Relaxed structures: amorphous SiO2/HfO2 with an oxide layer of 75% Cs and 25% B

Each slab has the added oxide between SiO2 below and HfO2 above. Learned potentials melted, quenched and relaxed it. DFT then relaxed only its middle, for up to 12 steps.

A slab (B2Cs6Hf24O102Si24), relaxed in r2SCAN:
158
Lattice="10.5 0 0 0 10.5 0 0 0 30" pbc="T T F"
O 4.413 2.258 5.21
O 3.94 5.146 5.26
O 2.058 3.404 5.399
O 4.41 7.723 5.514
O 5.436 10.142 5.601
O 2.868 0.084 5.671
Si 3.628 3.621 5.744
O 1.858 6.798 5.67
O 9.622 7.086 5.718
O 0.536 1.276 5.908
O 7.02 7.79 5.876
Si 4.308 0.776 5.959
Si 3.434 6.524 5.996
O 0.703 9.109 6.089
O 10.113 3.799 6.24
Si 5.616 8.594 6.165
Si 0.883 2.815 6.328
O 7.891 5.193 6.349
Si 0.564 7.515 6.346
Si 1.424 10.497 6.407
Si 8.194 6.815 6.47
Si 8.693 3.921 7.013
O 8.135 2.381 7.061
O 3.928 3.719 7.333
O 4.317 1.161 7.551
O 3.536 6.479 7.606
O 1.507 2.741 7.844
O 5.439 8.671 7.782
O 0.491 7.145 7.942
O 1.609 0.13 8.029
O 6.822 0.281 8.079
O 8.406 7.182 8.05
Si 7.302 1.797 8.345
Si 4.563 2.6 8.287
O 6.127 2.892 8.385
O 8.848 4.271 8.574
Si 1.221 1.483 8.832
Si 6.03 9.64 8.932
O 10.133 1.553 9.028
Si 9.74 7.282 8.989
Si 3.658 6.556 9.185
O 5.239 6.57 9.655
O 9.841 8.735 9.704
O 4.075 2.658 9.799
O 2.785 7.787 9.839
O 7.818 1.719 9.893
O 3.035 5.227 9.881
O 7.083 8.94 9.942
O 4.819 10.144 9.902
Si 8.817 4.689 10.122
O 9.687 6.092 10.132
O 1.853 1.582 10.319
Si 9.344 1.796 10.41
O 7.3 5.007 10.621
O 9.468 3.378 10.931
Si 3.159 2.235 11.049
Si 6.028 5.972 10.966
Si 9.969 9.348 11.21
O 9.82 0.503 11.312
Si 2.371 7.983 11.416
Si 3.264 5.112 11.489
Si 4.569 10.141 11.52
Si 7.101 8.714 11.555
O 0.913 8.711 11.699
O 4.869 5.199 11.809
O 6.597 7.207 11.845
O 3.949 1.098 11.899
O 2.793 3.597 11.887
O 8.647 8.86 12.05
O 3.509 8.997 11.997
O 2.501 6.466 12.086
O 6.024 9.78 12.194
O 2.174 1.846 14.59
B 3.393 1.897 14.855
Cs 0.084 4.053 14.921
O 4.606 1.909 15.146
Cs 3.658 9.025 15.598
O 1.982 6.429 15.835
B 0.895 6.984 16.085
O 10.227 7.471 16.174
Cs 0.111 0.409 16.397
Cs 6.005 4.277 16.578
Cs 6.955 0.522 16.73
O 6.851 7.167 16.71
O 8.709 5.029 16.906
Hf 8.671 6.931 17.584
O 0.057 3.055 17.665
O 1.984 9.546 17.69
O 5.237 9.249 17.969
Cs 2.608 4.058 18.097
O 8.73 8.905 18.183
Hf 5.717 7.383 18.348
Hf 9.254 4.009 18.605
O 7.557 2.881 18.677
O 4.14 6.372 18.971
O 10.042 6.017 19.07
O 7.328 6.282 19.104
O 3.664 0.828 19.43
O 0.197 0.639 19.465
Hf 1.968 9.949 19.527
O 7.157 0.309 19.638
Hf 9.147 9.759 19.94
Hf 5.21 10.008 19.876
O 0.5 8.636 20.159
O 5.932 8.142 20.294
O 3.455 8.802 20.401
Hf 7.361 2.122 20.564
O 9.273 3.137 20.555
O 5.489 2.903 20.663
O 2.01 3.054 20.724
Hf 3.743 6.907 20.914
Hf 10.497 6.854 20.902
O 8.708 8.167 21.044
Hf 0.351 1.945 21.057
Hf 3.733 2.033 21.089
Hf 7.239 6.74 21.103
O 1.91 6.156 21.312
O 1.938 0.589 21.523
O 8.977 0.693 21.469
O 5.403 5.888 21.544
O 5.224 0.496 21.585
O 8.907 5.689 21.552
O 0.163 1.815 23.154
O 3.664 1.812 23.151
O 7.165 1.812 23.152
O 0.163 7.065 23.161
O 3.662 7.063 23.156
O 7.168 7.062 23.159
O 3.666 9.787 23.348
O 0.165 4.539 23.354
O 3.664 4.538 23.352
O 7.167 4.537 23.351
O 0.166 9.787 23.351
O 7.169 9.786 23.351
Hf 1.916 0.402 23.636
Hf 5.418 0.4 23.636
Hf 8.917 0.402 23.638
Hf 1.915 5.653 23.644
Hf 5.416 5.651 23.642
Hf 8.916 5.653 23.645
Hf 0.164 3.065 24.74
Hf 3.665 3.063 24.737
Hf 7.166 3.063 24.738
Hf 0.166 8.318 24.744
Hf 3.666 8.316 24.74
Hf 7.168 8.315 24.742
O 1.917 1.771 25.107
O 5.415 1.771 25.105
O 8.913 1.77 25.11
O 1.921 7.022 25.116
O 5.413 7.023 25.111
O 8.914 7.02 25.12
O 1.914 4.211 25.167
O 5.415 4.211 25.165
O 8.915 4.21 25.167
O 1.915 9.464 25.164
O 5.417 9.463 25.163
O 8.918 9.462 25.167

A slab (B2Cs6Hf24O102Si24), relaxed in r2SCAN:
158
Lattice="10.5 0 0 0 10.5 0 0 0 30" pbc="T T F"
O 0.461 9.756 5.162
O 0.655 1.933 5.267
O 9.621 7.134 5.357
O 3.019 0.403 5.595
O 9.746 4.379 5.661
Si 1.363 0.512 5.771
O 8.379 9.39 5.845
Si 9.87 8.713 5.855
Si 10.28 2.947 6.252
Si 9.252 5.818 6.305
O 5.738 10.232 6.274
O 7.651 5.815 6.71
O 3.642 8.702 6.713
Si 4.124 10.233 6.652
O 8.962 2.128 6.79
O 4.944 6.432 6.788
Si 7.14 9.61 6.902
O 2.16 6.698 7.251
O 0.056 8.493 7.308
O 1.25 0.537 7.388
Si 3.674 7.267 7.423
Si 6.43 6.566 7.503
O 0.745 3.134 7.567
O 6.796 8.162 7.566
O 10.139 5.967 7.661
Si 0.728 7.141 7.904
O 7.773 0.113 8.016
O 4.055 0.388 8.145
Si 8.644 1.46 8.242
Si 0.999 1.764 8.424
O 6.143 5.999 9.024
O 3.961 7.389 9.018
O 10.042 1.385 9.069
O 7.603 2.346 9.145
O 2.257 1.93 9.363
Si 3.439 0.816 9.549
O 8.602 7.22 9.505
O 0.771 7.307 9.526
Si 7.115 6.87 10.044
Si 9.949 7.171 10.447
O 6.104 8.051 10.374
O 2.828 10.066 10.394
O 4.53 1.542 10.47
Si 7.196 2.83 10.623
O 6.017 3.941 10.62
Si 4.574 7.495 10.605
O 8.532 3.625 11.174
O 0.529 0.097 11.297
O 9.998 5.774 11.313
O 4.495 5.965 11.306
O 7.407 6.068 11.405
O 9.767 8.319 11.53
O 8.585 0.262 11.659
O 6.683 1.804 11.752
Si 8.618 5.094 11.823
Si 2.046 10.449 11.794
Si 5.199 4.591 11.855
O 4.203 8.487 11.855
Si 4.106 1.787 12.035
Si 9.819 9.845 12.038
O 2.49 1.5 12.098
O 4.198 3.383 12.38
O 6.548 9.648 12.546
Si 7.329 0.587 12.677
O 4.569 0.567 12.997
Si 5.003 9.426 13.036
O 2.04 9.52 13.119
Cs 0.173 2.725 13.169
O 6.038 4.846 13.243
O 8.448 4.957 13.432
O 10.028 9.787 13.63
B 7.18 4.758 14.003
O 7.657 1.066 14.122
Si 0.997 9.818 14.445
O 4.917 8.805 14.469
O 1.238 0.764 15.015
Cs 3.319 6.61 15.024
Cs 7.923 8.29 15.12
O 7.151 4.531 15.31
O 0.902 8.517 15.409
Cs 3.422 2.342 16.158
Cs 9.168 1.872 16.36
B 7.047 4.665 16.701
O 5.814 4.881 17.201
O 8.19 4.521 17.42
O 1.709 6.519 17.498
Hf 0.746 8.336 17.451
O 9.433 9.427 17.524
O 2.215 9.62 17.606
Cs 5.295 9.828 17.557
O 7.548 1.028 18.932
O 3.537 1.467 18.931
O 3.579 4.161 18.895
O 10.158 6.849 18.896
O 0.308 4.234 19.015
O 3.881 6.689 19.049
O 0.235 1.342 19.055
Hf 5.325 5.262 19.139
O 7.171 6.304 19.117
Hf 8.979 5.174 19.178
Hf 2.014 5.409 19.169
Hf 2.049 0.186 19.311
Hf 9.194 10.426 19.271
O 0.522 9.246 19.572
O 5.74 3.576 20.149
O 5.664 8.737 20.22
O 8.739 3.575 20.384
Hf 3.764 2.615 20.514
O 8.683 8.867 20.495
O 2.957 9.413 20.451
Hf 7.173 2.119 20.589
Hf 0.277 2.71 20.595
Hf 7.142 7.577 20.682
Hf 10.475 7.707 20.673
Hf 3.936 7.83 20.684
O 2.011 3.797 20.805
O 1.842 6.655 20.866
O 9.018 1.107 21.127
O 1.902 1.303 21.102
O 5.465 6.269 21.133
O 8.967 6.299 21.109
O 5.405 1.273 21.151
O 0.198 2.328 22.759
O 3.696 2.329 22.756
O 7.197 2.33 22.756
O 0.201 7.58 22.752
O 3.699 7.579 22.754
O 7.201 7.581 22.753
O 3.698 10.302 22.949
O 0.195 5.052 22.953
O 3.699 5.053 22.951
O 7.196 5.052 22.951
O 0.198 10.301 22.952
O 7.2 10.304 22.95
Hf 1.947 0.916 23.24
Hf 5.449 0.917 23.238
Hf 8.949 0.917 23.241
Hf 1.947 6.166 23.236
Hf 5.448 6.168 23.237
Hf 8.945 6.166 23.239
Hf 0.196 3.58 24.342
Hf 3.697 3.58 24.341
Hf 7.195 3.58 24.341
Hf 0.198 8.828 24.34
Hf 3.698 8.83 24.338
Hf 7.199 8.831 24.338
O 1.948 2.284 24.713
O 5.447 2.284 24.711
O 8.949 2.285 24.713
O 1.947 7.534 24.707
O 5.45 7.536 24.709
O 8.948 7.535 24.709
O 1.947 4.726 24.764
O 5.447 4.726 24.765
O 8.944 4.726 24.767
O 1.948 9.975 24.766
O 5.447 9.976 24.763
O 8.947 9.977 24.768

A slab (B2Cs6Hf24O102Si24), relaxed in r2SCAN:
158
Lattice="10.5 0 0 0 10.5 0 0 0 30" pbc="T T F"
O 3.448 8.718 5.133
O 0.634 7.739 5.287
O 6.03 9.548 5.262
O 8.596 8.468 5.621
O 4.009 0.845 5.729
Si 4.506 9.771 5.844
O 7.993 0.663 5.894
Si 2.166 7.961 5.858
O 9.42 3.087 6.012
Si 7.485 9.611 6.035
O 9.349 5.873 6.104
O 2.666 6.396 6.085
O 3.148 3.468 6.196
Si 9.773 7.464 6.177
O 10.472 0.589 6.278
Si 9.185 1.55 6.572
Si 3.411 1.947 6.791
Si 9.834 4.478 6.818
Si 2.521 4.906 6.793
O 0.948 4.583 6.966
O 1.863 9.152 6.973
Si 1.078 0.036 7.334
O 2.069 1.305 7.45
O 4.611 9.432 7.441
O 7.209 9.273 7.598
O 10.144 7.732 7.754
O 4.399 2.02 8.089
O 3.348 5.159 8.15
O 8.902 1.745 8.172
O 9.188 4.302 8.306
Si 5.838 8.989 8.396
O 0.243 10.16 8.674
O 5.655 7.423 8.784
Si 10.399 8.624 9.092
Si 9.094 2.96 9.239
Si 3.984 1.994 9.656
Si 3.263 4.939 9.729
O 5.91 9.811 9.781
O 9.067 8.474 10
O 10.456 2.779 10.121
O 3.242 3.372 10.059
O 1.13 8.223 10.088
O 2.994 0.809 10.193
O 1.862 5.521 10.226
Si 5.767 6.692 10.219
O 7.888 3.004 10.336
O 7.2 5.956 10.318
O 4.541 5.66 10.419
O 5.322 1.909 10.545
O 9.812 5.629 10.9
Si 6.171 9.372 11.328
O 5.702 7.818 11.401
Si 0.842 5.567 11.465
Si 8.312 5.843 11.493
Si 8.898 8.624 11.622
Si 0.226 2.711 11.733
Si 1.228 8.461 11.715
Si 2.563 0.697 11.776
O 7.698 9.661 11.792
Si 7.845 3.039 11.981
O 1.177 1.467 12.08
Si 5.27 1.46 12.105
O 2.347 9.592 12.068
O 0.892 4.129 12.246
O 10.311 9.094 12.229
O 1.292 6.915 12.298
O 8.418 7.23 12.302
O 5.384 10.361 12.294
O 7.833 4.608 12.432
O 9.285 2.449 12.466
O 3.705 1.578 12.603
O 6.563 2.29 12.673
Cs 4.58 5.718 13.781
O 3.419 7.647 15.225
O 5.811 7.494 15.381
Cs 0.237 2.501 15.875
B 4.587 7.693 15.96
Cs 2.112 9.775 16.646
Cs 6.952 9.959 16.645
Cs 7.04 5.272 16.782
Cs 1.924 5.766 16.759
O 9.584 0.727 17.387
O 4.223 3.815 17.422
O 9.71 4.391 17.403
O 4.49 7.877 17.364
O 4.209 1.316 17.457
B 3.836 2.573 17.819
O 3.06 2.598 19.036
O 3.277 6.047 19.225
O 8.513 9.347 19.246
O 3.272 9.587 19.23
Hf 9.811 0.591 19.256
Hf 9.839 4.512 19.29
O 5.78 6 19.271
O 0.58 6.198 19.304
O 8.529 6.258 19.252
O 0.574 9.426 19.281
O 5.779 9.634 19.274
O 0.236 2.545 19.352
O 5.656 2.568 19.4
Hf 4.466 7.819 19.394
Hf 4.462 0.739 19.561
Hf 4.456 4.387 19.574
Hf 9.711 7.808 19.824
O 8.171 4.097 20.43
O 8.178 1.01 20.453
Hf 1.708 2.557 20.781
Hf 1.942 6.061 20.825
Hf 7.124 6.07 20.766
Hf 1.929 9.576 20.818
Hf 7.126 9.554 20.769
Hf 6.977 2.555 20.871
O 3.023 0.897 20.979
O 3.022 4.242 20.997
O 3.047 7.817 20.974
O 5.786 7.812 21.137
O 0.516 0.761 21.24
O 0.511 4.357 21.231
O 8.291 7.809 21.247
O 5.755 0.75 21.292
O 5.756 4.375 21.292
O 0.55 7.818 21.339
O 1.665 2.571 22.933
O 6.915 2.56 22.934
O 1.667 6.059 22.928
O 6.916 6.063 22.931
O 1.667 9.562 22.933
O 6.917 9.556 22.934
O 4.389 2.56 23.127
O 9.638 2.565 23.125
O 4.391 6.06 23.124
O 9.641 6.062 23.121
O 4.391 9.559 23.125
O 9.643 9.565 23.127
Hf 0.255 0.816 23.417
Hf 5.506 0.809 23.418
Hf 0.258 4.314 23.415
Hf 5.506 4.311 23.417
Hf 0.258 7.811 23.412
Hf 5.509 7.809 23.417
Hf 2.921 2.562 24.516
Hf 8.171 2.562 24.517
Hf 2.922 6.059 24.513
Hf 8.175 6.06 24.515
Hf 2.922 9.559 24.515
Hf 8.173 9.56 24.516
O 1.629 0.817 24.887
O 4.069 0.808 24.94
O 6.878 0.811 24.887
O 9.319 0.813 24.942
O 1.63 4.317 24.89
O 4.071 4.31 24.941
O 6.881 4.314 24.887
O 9.322 4.312 24.94
O 1.631 7.811 24.884
O 4.071 7.809 24.941
O 6.881 7.812 24.891
O 9.323 7.81 24.937

A slab (B2Cs6Hf24O102Si24), relaxed in r2SCAN:
158
Lattice="10.5 0 0 0 10.5 0 0 0 30" pbc="T T F"
O 0.962 0.732 5.316
O 6.463 9.793 5.263
O 8.982 10.395 5.323
O 3.79 0.089 5.544
O 8.366 7.775 5.5
O 9.45 2.54 5.564
O 7.145 3.904 5.643
Si 7.912 9.303 5.841
Si 9.97 1.032 5.924
O 9.337 5.275 5.873
O 4.889 5.607 5.947
O 4.597 8.189 5.991
Si 5.062 9.721 6.101
Si 2.286 0.317 6.18
O 4.737 3.018 6.186
Si 8.681 3.822 6.211
Si 5.747 4.28 6.378
Si 9.066 6.73 6.555
Si 4.341 6.861 6.851
O 0.046 7.358 6.885
O 1.889 9.407 6.892
O 2.49 1.681 7.054
O 2.732 6.909 7.197
Si 3.699 2.698 7.376
Si 1.471 7.931 7.449
O 9.979 0.842 7.54
O 7.829 9.237 7.475
O 5.452 10.163 7.64
O 8.748 3.639 7.831
O 8.011 6.479 7.815
O 3.157 4.156 7.917
O 6.177 4.528 7.929
O 5.326 6.929 8.161
Si 6.609 5.971 8.536
Si 6.807 9.943 8.53
O 4.516 2.015 8.595
O 0.675 4.201 8.555
O 7.689 0.737 8.998
Si 9.323 0.781 9.019
O 1.212 8.116 9.02
Si 9.741 3.689 9.094
Si 2.153 4.233 9.187
O 9.758 2.184 9.749
O 6.5 9.052 9.828
O 9.918 9.981 9.796
O 2.417 2.845 10.001
Si 3.95 2.233 10.126
O 6.793 5.857 10.103
O 9.363 4.764 10.221
O 2.356 5.488 10.198
Si 0.279 8.668 10.209
O 9.873 7.421 10.726
O 3.768 0.78 10.814
O 4.084 8.514 10.805
O 4.79 3.208 11.077
Si 5.659 8.789 11.179
Si 9.666 5.915 11.324
O 1.379 9.13 11.313
Si 6.746 5.975 11.722
Si 2.185 5.599 11.833
Si 2.826 8.621 11.827
O 6.236 7.514 11.978
O 0.55 5.481 12.111
O 8.319 5.888 12.229
O 5.692 10.11 12.152
Si 4.316 0.492 12.334
O 5.805 4.914 12.431
O 2.618 7.092 12.378
Cs 0.691 1.596 12.539
O 3.037 4.446 12.551
Si 4.577 3.712 12.737
O 3.25 9.811 12.908
O 9.315 9.965 12.978
O 4.355 1.882 13.117
B 8.681 9.084 13.616
O 8.145 8.215 14.349
O 4.777 3.933 14.368
Cs 0.658 7.555 15.005
Cs 5.135 7.914 14.967
B 4.136 4.32 15.528
O 3.009 3.733 16.047
Cs 8.52 0.347 16.337
O 4.611 5.388 16.274
Cs 7.865 5.653 16.417
Cs 2.888 0.676 16.511
O 0.739 9.254 17.048
O 5.842 9.444 17.003
O 1.178 5.913 17.165
Hf 2.933 5.152 17.612
O 9.384 4.329 18.649
O 3.852 6.764 18.618
O 7.048 0.795 18.748
O 9.371 7.489 18.74
O 6.755 4.067 18.804
O 9.758 0.29 18.856
O 4.483 0.688 18.904
O 4.222 3.906 18.881
Hf 0.314 9.106 18.907
Hf 5.868 9.56 18.876
Hf 0.129 5.815 18.972
O 6.507 7.452 18.986
Hf 5.829 2.321 19.325
O 1.828 4.74 19.352
Hf 5.657 5.7 19.417
O 2.186 9.545 19.648
O 1.265 7.306 19.887
O 2.021 2.042 20.223
Hf 3.113 7.599 20.346
Hf 8.547 0.601 20.368
Hf 8.434 3.984 20.392
Hf 8.183 7.591 20.431
O 7.267 9.391 20.423
Hf 3.209 0.509 20.452
Hf 2.986 3.692 20.528
O 7.165 2.327 20.729
O 7.144 5.734 20.752
O 4.45 9.164 20.764
O 4.516 2.271 20.939
O 9.642 2.328 20.922
O 9.723 5.699 20.878
O 4.248 5.762 20.917
O 9.712 9.19 20.91
O 8.522 0.501 22.54
O 8.522 3.997 22.54
O 8.524 7.495 22.537
O 3.269 0.496 22.554
O 3.27 3.985 22.561
O 3.272 7.483 22.553
O 0.547 0.497 22.749
O 5.793 0.497 22.737
O 5.795 3.995 22.743
O 0.55 7.498 22.744
O 5.796 7.494 22.733
O 0.548 3.995 22.752
Hf 4.675 2.245 23.039
Hf 9.931 2.248 23.031
Hf 4.677 5.743 23.038
Hf 9.933 5.747 23.027
Hf 4.679 9.244 23.031
Hf 9.934 9.247 23.029
Hf 2.015 0.493 24.14
Hf 7.263 0.498 24.122
Hf 2.013 3.992 24.144
Hf 7.266 3.998 24.125
Hf 2.014 7.493 24.138
Hf 7.266 7.497 24.119
O 3.306 2.238 24.518
O 8.553 2.251 24.497
O 3.305 5.742 24.513
O 8.554 5.751 24.491
O 3.306 9.239 24.501
O 8.553 9.248 24.489
O 0.863 2.245 24.569
O 6.114 2.247 24.559
O 0.862 5.748 24.565
O 6.115 5.75 24.559
O 0.863 9.245 24.566
O 6.115 9.247 24.552

A slab (B2Cs6Hf24O102Si24), relaxed in r2SCAN:
158
Lattice="10.5 0 0 0 10.5 0 0 0 30" pbc="T T F"
O 3.967 4.629 5.118
O 3.258 1.998 5.353
O 1.226 3.705 5.409
O 4.621 7.228 5.451
Si 2.859 3.557 5.713
O 6.643 5.344 5.781
Si 5.016 5.669 5.865
O 6.356 9.007 6.115
O 9.648 1.973 6.181
O 9.304 4.615 6.161
O 8.404 7.239 6.219
O 3.869 9.921 6.17
O 8.76 9.915 6.342
Si 10.417 3.417 6.392
Si 4.815 8.59 6.385
Si 8.084 5.656 6.546
Si 3.644 0.997 6.6
Si 7.81 8.662 6.747
Si 8.967 0.831 7.13
O 5.014 1.647 7.189
O 2.965 3.715 7.324
O 4.716 5.544 7.443
O 2.458 1.23 7.742
O 7.546 1.38 7.688
O 0.539 3.223 7.91
O 4.599 8.04 7.914
O 2.336 6.853 8.098
O 8.011 5.58 8.174
Si 6.07 1.26 8.335
Si 2.073 2.758 8.277
Si 3.93 6.607 8.34
O 9.85 0.458 8.425
O 7.625 8.585 8.38
O 5.637 10.237 8.704
O 10.43 6.488 8.898
O 0.984 8.976 8.99
Si 1.248 7.371 9.191
Si 9.024 5.794 9.427
Si 6.819 9.431 9.502
O 5.854 2.252 9.59
Si 0.029 10.141 9.605
O 2.476 3.003 9.806
O 4.162 6.143 9.867
O 9.204 4.317 10.113
O 7.54 0.065 10.389
O 0.77 0.848 10.428
O 8.395 6.726 10.589
O 1.93 7.151 10.685
O 9.737 9.289 10.72
O 6.157 8.7 10.779
Cs 3.352 9.894 11.142
Si 5.904 2.322 11.207
Si 3.257 6.294 11.209
Si 2.877 3.265 11.35
O 4.444 2.975 11.64
O 7.194 3.226 11.631
Si 8.733 3.784 11.585
O 2.683 4.84 11.714
Si 0.449 1.476 11.904
Si 6.609 9.935 11.927
O 5.823 0.905 11.983
O 9.753 2.566 11.991
O 1.872 2.276 12.239
Si 8.374 6.647 12.224
O 4.129 7.034 12.327
Si 9.458 9.413 12.314
O 8.85 5.098 12.565
O 0.068 0.107 12.783
O 6.882 6.857 12.762
O 9.437 7.815 12.774
O 8.022 9.947 12.776
O 5.609 9.161 13.062
Si 5.461 7.545 13.308
O 5.151 7.084 14.764
Cs 4.02 4.491 14.961
Cs 2.956 7.833 16.613
O 6.297 2.336 16.823
O 1.406 4.84 16.84
Cs 7.506 7.391 16.936
Cs 9.896 1.551 17.153
Cs 3.059 1.689 17.284
B 6.367 3.629 17.331
B 0.4 5.144 17.532
O 7.556 4.252 17.554
O 5.165 4.29 17.654
O 1.434 9.927 17.81
O 5.017 10.027 18.011
O 9.839 5.517 18.122
Hf 6.444 0.911 18.292
O 8.01 10.143 18.301
O 7.77 2.2 19.393
Hf 8.47 4.267 19.408
O 5.267 2.131 19.502
O 10.141 3.275 19.623
Hf 4.712 4.131 19.642
O 6.227 7.763 19.573
O 3.014 8.106 19.565
Hf 1.368 9.532 19.642
O 2.908 3.329 19.707
O 10.081 8.363 19.701
Hf 4.793 9.218 19.864
O 10.398 0.385 20.124
Hf 8.533 9.758 20.22
O 3.053 0.196 20.328
O 6.574 4.665 20.256
O 6.323 0.015 20.36
O 8.555 5.963 20.627
O 4.47 5.809 20.827
O 1.246 5.924 20.965
Hf 6.544 6.629 21.121
Hf 3.058 2.022 21.157
Hf 6.708 1.956 21.164
Hf 9.944 2.058 21.174
Hf 10.142 7.041 21.215
Hf 2.884 6.97 21.269
O 8.357 0.704 21.583
O 8.211 8.276 21.647
O 4.808 2.979 21.715
O 8.297 3.253 21.688
O 4.738 8.283 21.711
O 1.322 8.426 21.704
O 1.288 2.678 21.763
O 3.04 1.874 23.343
O 6.536 1.876 23.341
O 10.035 1.874 23.338
O 3.039 7.125 23.341
O 6.533 7.125 23.343
O 10.038 7.123 23.338
O 3.041 4.401 23.534
O 6.534 4.402 23.535
O 10.039 4.399 23.533
O 3.04 9.651 23.534
O 6.535 9.653 23.533
O 10.037 9.651 23.533
Hf 1.29 3.285 23.821
Hf 4.787 3.284 23.825
Hf 8.286 3.286 23.823
Hf 1.288 8.537 23.82
Hf 4.788 8.534 23.824
Hf 8.287 8.537 23.822
Hf 3.04 0.62 24.925
Hf 6.538 0.622 24.925
Hf 10.038 0.624 24.922
Hf 3.039 5.871 24.925
Hf 6.536 5.87 24.927
Hf 10.039 5.871 24.922
O 1.284 1.917 25.295
O 4.791 1.915 25.301
O 8.29 1.915 25.297
O 1.291 4.723 25.348
O 8.287 4.721 25.349
O 1.285 7.165 25.291
O 4.787 7.164 25.299
O 8.289 7.162 25.292
O 1.29 9.975 25.346
O 8.287 9.973 25.348
O 4.786 4.721 25.356
O 4.788 9.972 25.352

A slab (B2Cs6Hf24O102Si24), relaxed in r2SCAN:
158
Lattice="10.5 0 0 0 10.5 0 0 0 30" pbc="T T F"
O 2.502 4.258 5.143
O 5.231 5.897 5.365
O 10.445 3.09 5.561
Si 3.899 4.96 5.792
O 7.493 2.953 5.987
O 7.966 6.501 6.022
O 4.702 3.563 6.12
Si 1.437 3.488 6.156
Si 9.06 3.06 6.502
Si 6.396 6.218 6.509
O 0.376 6.528 6.535
O 2.119 2.193 6.82
O 3.147 6.063 6.765
Si 6.14 3.351 6.869
Si 9.309 6.097 6.904
O 9.16 4.525 7.146
O 6.425 4.864 7.446
O 5.918 7.503 7.365
O 9.197 1.808 7.535
O 1.319 4.409 7.516
Si 1.668 5.991 7.455
O 5.834 2.175 7.939
O 5.696 10.062 8.103
O 3.481 0.656 8.185
Si 2.323 1.757 8.372
O 9.209 6.753 8.353
Si 6.169 8.598 8.524
Si 5.029 0.92 8.603
O 7.749 8.847 8.716
O 0.892 1.212 8.894
O 1.892 6.64 8.935
Si 9.854 1.72 9.017
Si 8.784 7.833 9.457
O 2.826 2.684 9.605
O 9.928 3.247 9.608
O 4.009 5.343 9.817
O 5.527 7.905 9.81
O 9.108 0.728 10.01
O 10.033 8.745 9.983
O 4.927 1.264 10.224
Si 2.778 6.361 10.248
O 8.075 7.228 10.796
Si 3.642 2.064 10.875
Si 9.638 10.013 10.93
O 6.276 4.191 10.953
O 3.385 7.711 10.984
Si 4.775 4.716 11.113
Si 9.764 3.596 11.174
Si 5.006 7.534 11.288
O 2.031 5.518 11.392
O 8.337 3.032 11.585
O 3.982 3.409 11.731
O 10.074 5.116 11.709
O 2.871 0.978 11.824
O 8.356 9.62 11.833
O 0.405 10.404 11.857
O 0.279 2.637 12.002
O 4.981 6.056 12.026
Si 7.764 8.102 12.173
O 6.072 8.328 12.227
Si 7.079 3.72 12.311
Si 0.92 5.528 12.563
Si 1.684 0.322 12.743
O 6.326 2.647 13.28
O 1.053 6.964 13.304
O 7.574 4.724 13.469
O 8.344 7.641 13.532
O 2.156 9.46 13.524
Si 0.396 2.835 13.62
O 1.158 4.315 13.662
Cs 5.132 0.11 13.791
O 1.338 1.473 13.902
Si 1.98 7.947 14.282
O 9.59 2.848 14.534
O 3.38 7.289 14.724
Cs 9.522 9.958 14.707
Hf 7.516 3.202 14.932
Cs 3.763 3.644 14.999
Cs 6.215 7.125 15.259
O 7.104 1.33 15.486
O 1.284 8.1 15.726
Cs 9.537 6.131 16.039
O 6.587 4.27 16.226
B 6.993 0.366 16.451
O 1.748 5.208 16.57
O 5.789 10.243 16.689
Hf 2.867 6.835 16.803
O 4.457 5.742 17.023
O 8.14 10.401 17.026
Cs 1.747 0.094 17.305
O 0.504 2.756 18.121
O 3.73 8.297 18.129
O 6.539 2.672 18.231
Hf 5.596 4.458 18.212
O 3.523 3.567 18.407
Hf 1.554 4.397 18.391
O 10.106 8.417 18.38
O 7.004 8.219 18.498
Hf 5.289 9.661 18.59
O 7.498 5.228 18.889
O 2.077 6.367 18.893
Hf 8.543 9.641 18.852
O 4.147 0.69 18.957
O 10.127 5.294 18.974
O 6.757 0.15 19.559
O 9.09 0.952 19.642
B 8.811 4.974 19.655
O 5.118 5.992 19.72
Hf 7.168 2.066 19.919
Hf 10.477 7.256 19.94
Hf 0.182 2.104 19.982
Hf 3.458 2.213 19.966
Hf 3.495 7.367 19.996
O 1.756 1.02 20.057
Hf 6.932 6.952 20.051
O 8.78 3.584 20.286
O 1.736 3.607 20.429
O 5.176 8.545 20.433
O 5.33 3.127 20.456
O 1.725 8.309 20.509
O 8.76 8.534 20.541
O 8.755 6.06 20.605
O 0.005 2.181 22.115
O 3.502 2.181 22.115
O 7.004 2.184 22.114
O 0.006 7.432 22.117
O 3.503 7.432 22.118
O 7.007 7.433 22.117
O 0.011 4.709 22.311
O 3.509 4.708 22.311
O 7.01 4.71 22.309
O 0.009 9.957 22.311
O 3.508 9.957 22.311
O 7.009 9.959 22.308
Hf 1.759 3.593 22.601
Hf 5.259 3.595 22.598
Hf 8.759 3.595 22.599
Hf 1.758 8.844 22.602
Hf 5.258 8.845 22.6
Hf 8.758 8.845 22.601
Hf 0.009 0.93 23.699
Hf 3.509 0.93 23.699
Hf 7.01 0.931 23.697
Hf 0.011 6.18 23.701
Hf 3.511 6.178 23.701
Hf 7.01 6.179 23.7
O 1.755 2.223 24.074
O 5.256 2.224 24.07
O 8.756 2.224 24.07
O 1.762 5.031 24.126
O 5.261 5.033 24.125
O 8.76 5.033 24.124
O 1.756 7.473 24.076
O 5.256 7.474 24.073
O 8.759 7.474 24.074
O 1.759 10.282 24.125
O 5.261 10.283 24.124
O 8.759 10.283 24.124
